Relaxed surfaces of Ba3IrO7 (P4/mbm)

Miller indices refer to the conventional cell with roughly a = 8.0 Å, c = 5.7 Å. A slab's termination, or an adsorbate's site, needn't be the most stable one. Unless it was free, the lattice is the bulk crystal's, which may come from another functional.

A (100) slab (12 Ba, 4 Ir and 28 O atoms, net moment 4 μB), relaxed in r2SCAN with the first 18 atoms held:
44
Lattice="5.6623 0 0 0 7.8333 0 0 0 30.4205" pbc="T T F"
O 1.339 0.917 12.335
O 4.323 0.917 12.335
Ir 0 0 13.252
Ba 0 3.917 13.252
O 2.831 3.917 13.252
O 1.339 6.916 14.169
O 4.323 6.916 14.169
O 0 1.332 14.584
Ba 2.831 1.435 14.687
Ba 2.831 5.352 15.733
O 0 5.249 15.836
O 1.339 3 16.252
O 4.323 3 16.252
Ba 0 0 17.169
O 2.831 0 17.169
Ir 0 3.917 17.169
O 1.339 4.834 18.086
O 4.323 4.834 18.086
Ba 2.831 5.475 8.02
O 0 5.571 8.039
O 1.342 3.232 8.145
O 4.321 3.232 8.145
Ir 0 3.978 9.128
O 2.831 7.591 9.556
Ba 0 7.695 9.715
O 1.338 4.786 10.198
O 4.324 4.786 10.198
O 0 2.5 10.319
Ba 2.831 2.4 10.568
Ba 2.831 6.281 11.878
O 0 6.427 11.973
O 0 2.511 18.447
Ba 2.831 2.365 18.543
Ba 2.831 6.316 19.853
O 0 6.416 20.102
O 1.338 0.869 20.222
O 4.324 0.869 20.222
Ba 0 3.778 20.706
O 2.831 3.674 20.864
Ir 0 0.061 21.293
O 1.342 7.149 22.275
O 4.321 7.149 22.275
Ba 2.831 1.558 22.4
O 0 1.654 22.382

A (110) slab (12 Ba, 4 Ir and 28 O atoms, net moment 4 μB), relaxed in r2SCAN with the first 12 atoms held:
44
Lattice="5.6623 0 0 0 11.0779 0 0 0 26.8779" pbc="T T F"
O 1.339 8.308 11.966
O 4.323 8.308 11.966
O 0 2.769 12.554
Ba 2.831 2.769 12.699
Ba 0 0 13.439
O 2.831 0 13.439
Ba 0 5.539 13.439
O 2.831 5.539 13.439
Ba 2.831 8.308 14.179
O 0 8.308 14.324
O 1.339 2.769 14.912
O 4.323 2.769 14.912
O 2.831 0.378 8.082
Ba 0 0 8.559
O 0 2.684 8.702
Ba 2.831 2.761 8.803
O 1.285 8.548 9.351
O 4.377 8.548 9.351
O 1.354 1.48 10.608
O 4.308 1.48 10.608
Ir 0 2.819 10.637
O 1.371 4.097 10.61
O 4.292 4.097 10.61
O 0 6.501 10.744
Ir 0 8.338 10.656
Ba 2.831 6.339 10.761
Ba 2.831 10.342 10.867
O 0 10.233 10.96
O 0 4.694 15.918
Ba 2.831 4.803 16.011
Ba 2.831 0.8 16.117
O 0 0.962 16.134
Ir 0 2.799 16.222
Ir 0 8.358 16.241
O 1.354 7.019 16.27
O 4.308 7.019 16.27
O 1.371 9.636 16.268
O 4.292 9.636 16.268
O 1.285 3.009 17.527
O 4.377 3.009 17.527
Ba 2.831 8.299 18.075
O 0 8.223 18.176
Ba 0 5.539 18.319
O 2.831 5.917 18.796

A (201) slab (24 Ba, 8 Ir and 56 O atoms, net moment 8 μB), relaxed in r2SCAN with the first 34 atoms held:
88
Lattice="7.8333 0 0 0 13.7698 0 0 0 28.6845" pbc="T T F"
Ba 6.398 3.941 12.302
Ba 5.352 10.826 12.302
Ba 0 0.201 12.732
Ir 3.917 0.201 12.732
O 4.834 1.824 12.739
O 0.917 5.463 12.724
Ir 0 7.086 12.732
Ba 3.917 7.086 12.732
O 6.916 8.708 12.739
O 3 12.348 12.724
Ba 2.481 3.346 13.162
Ba 1.435 10.23 13.162
O 6.501 6.328 13.827
O 5.249 13.212 13.827
O 3 0.78 14.248
O 0.917 7.665 14.248
O 0 2.529 14.342
O 3.917 9.414 14.342
O 4.834 4.278 14.437
O 6.916 11.163 14.437
O 2.584 5.615 14.857
O 1.332 12.5 14.857
Ba 5.352 1.713 15.523
Ba 6.398 8.597 15.523
O 3 3.235 15.945
O 0.917 10.119 15.945
Ba 0 4.857 15.953
Ir 3.917 4.857 15.953
O 4.834 6.48 15.96
Ir 0 11.742 15.953
Ba 3.917 11.742 15.953
O 6.916 13.365 15.96
Ba 1.435 1.118 16.383
Ba 2.481 8.002 16.383
O 6.87 1.995 8.027
O 5.164 8.641 8.191
O 4.112 0.102 8.504
O 2.607 10.109 8.453
O 1.559 3.268 8.57
O 2.984 7.634 9.201
Ba 6.473 13.112 9.154
O 0.969 0.809 9.325
Ba 5.238 6.107 9.258
Ir 0.108 2.463 9.369
O 6.987 4.138 9.422
Ir 3.919 9.254 9.363
O 5.043 10.805 9.491
Ba 3.88 2.28 9.857
Ba 7.544 9.253 9.946
Ba 2.512 12.38 9.961
Ba 1.468 5.536 10.059
O 6.681 1.68 10.604
O 5.037 8.375 10.708
O 3.059 9.866 10.924
O 0.929 3.03 10.994
O 3.871 4.822 10.965
O 0.018 11.538 10.958
O 6.954 6.55 11.128
O 4.838 13.423 11.162
O 2.523 0.926 11.647
O 1.358 7.841 11.613
O 6.44 11.017 17.038
O 5.275 4.102 17.072
O 0.921 12.29 17.522
O 3.037 5.393 17.557
O 3.934 0.405 17.727
O 7.788 7.121 17.72
O 4.845 8.913 17.691
O 6.976 2.077 17.76
O 1.12 3.568 17.976
O 2.764 10.263 18.081
Ba 5.385 6.407 18.626
Ba 3.628 2.69 18.739
Ba 6.428 13.333 18.724
Ba 7.796 9.663 18.827
O 1.126 1.138 19.193
Ir 0.003 2.689 19.322
O 3.071 7.805 19.263
Ir 4.024 9.48 19.316
Ba 1.322 5.836 19.426
O 4.885 11.135 19.359
O 6.901 4.309 19.484
Ba 2.556 12.601 19.53
O 5.476 8.675 20.115
O 6.523 1.834 20.232
O 0.196 11.841 20.18
O 1.247 3.303 20.494
O 2.954 9.949 20.658

A (301) slab (30 Ba, 10 Ir and 70 O atoms, net moment 10 μB), relaxed in r2SCAN with the first 44 atoms held:
110
Lattice="7.8333 0 0 0 18.706 0 0 0 29.257" pbc="T T F"
O 6.916 1.822 12.578
O 4.834 11.314 12.642
Ba 1.435 3.394 12.732
O 2.584 12.703 12.826
Ir 0 0.222 12.85
Ba 3.917 0.222 12.85
O 5.249 6.446 12.875
O 0 9.575 12.85
Ba 6.398 15.756 12.968
O 3 7.836 13.058
O 0.917 17.328 13.122
O 6.916 4.532 13.828
O 4.834 13.745 13.764
Ba 2.481 15.318 13.918
O 3.917 2.793 14.036
O 1.332 5.921 14.011
Ba 0 12.146 14.036
Ir 3.917 12.146 14.036
O 6.501 18.37 14.06
O 0.917 1.053 14.244
Ba 5.352 8.974 14.154
O 3 10.546 14.308
O 6.916 6.963 14.949
O 4.834 16.456 15.013
Ba 1.435 8.536 15.103
Ir 0 5.364 15.221
Ba 3.917 5.364 15.221
O 5.249 11.588 15.246
O 0 14.717 15.221
O 2.584 17.845 15.197
Ba 6.398 2.191 15.339
O 3 12.977 15.429
O 0.917 3.764 15.493
O 4.834 0.181 16.135
O 6.916 9.674 16.199
Ba 2.481 1.753 16.289
O 6.501 4.806 16.431
O 3.917 7.934 16.407
O 1.332 11.063 16.383
Ba 0 17.287 16.407
Ir 3.917 17.287 16.407
Ba 5.352 14.115 16.525
O 0.917 6.195 16.615
O 3 15.688 16.679
O 4.923 1.16 7.972
O 2.368 2.511 8.288
O 7.657 18.25 8.793
O 4.785 3.44 9.04
Ir 3.811 1.846 9.197
O 6.804 13.034 9.152
Ba 2.539 5.008 9.331
O 2.991 0.197 9.384
O 1.481 14.397 9.445
Ba 5.301 17.447 9.474
Ba 7.589 1.992 9.588
O 4.082 11.362 9.935
O 4.79 6.241 10.243
O 6.847 15.335 10.192
Ir 0.056 13.745 10.384
Ba 1.406 16.949 10.398
O 2.407 7.504 10.546
O 5.06 1.248 10.563
O 0.292 4.46 10.643
O 0.91 12.108 10.599
O 2.997 2.648 10.714
Ba 6.448 10.649 10.691
Ba 4.052 13.769 10.847
O 4.847 8.605 11.372
O 6.89 18.103 11.439
O 1.327 0.757 11.618
Ir 3.899 7.012 11.645
Ba 2.456 10.126 11.575
O 3.898 16.394 11.568
O 6.652 13.139 11.746
Ba 5.284 3.824 11.791
O 3.048 5.356 11.936
O 0.862 14.586 11.873
Ba 7.798 6.796 11.965
Ba 3.88 10.82 17.327
O 6.942 12.158 17.349
O 4.783 2.931 17.43
Ba 1.311 13.703 17.41
O 2.747 4.357 17.49
Ba 6.32 7.431 17.555
Ir 7.809 10.491 17.629
O 5.224 16.789 17.682
O 7.774 1.295 17.804
O 0.868 8.837 17.942
O 2.987 18.138 17.858
Ba 0.163 3.75 18.343
Ba 2.622 6.885 18.387
O 6.893 14.942 18.553
O 1.107 16.35 18.635
O 4.882 5.443 18.705
O 6.302 9.989 18.717
O 4.172 13.177 18.691
Ba 5.33 0.618 18.778
Ir 3.98 3.788 18.916
O 0.888 11.258 19.016
O 2.976 2.156 19.177
Ba 3.62 15.431 19.554
Ba 1.325 0.097 19.659
O 5.394 3.15 19.882
Ba 6.469 12.574 19.918
O 6.869 17.426 19.907
O 2.77 4.583 19.995
Ir 7.721 15.747 20.055
O 0.882 14.154 20.209
O 6.295 15.082 20.99
O 1.1 16.492 21.173
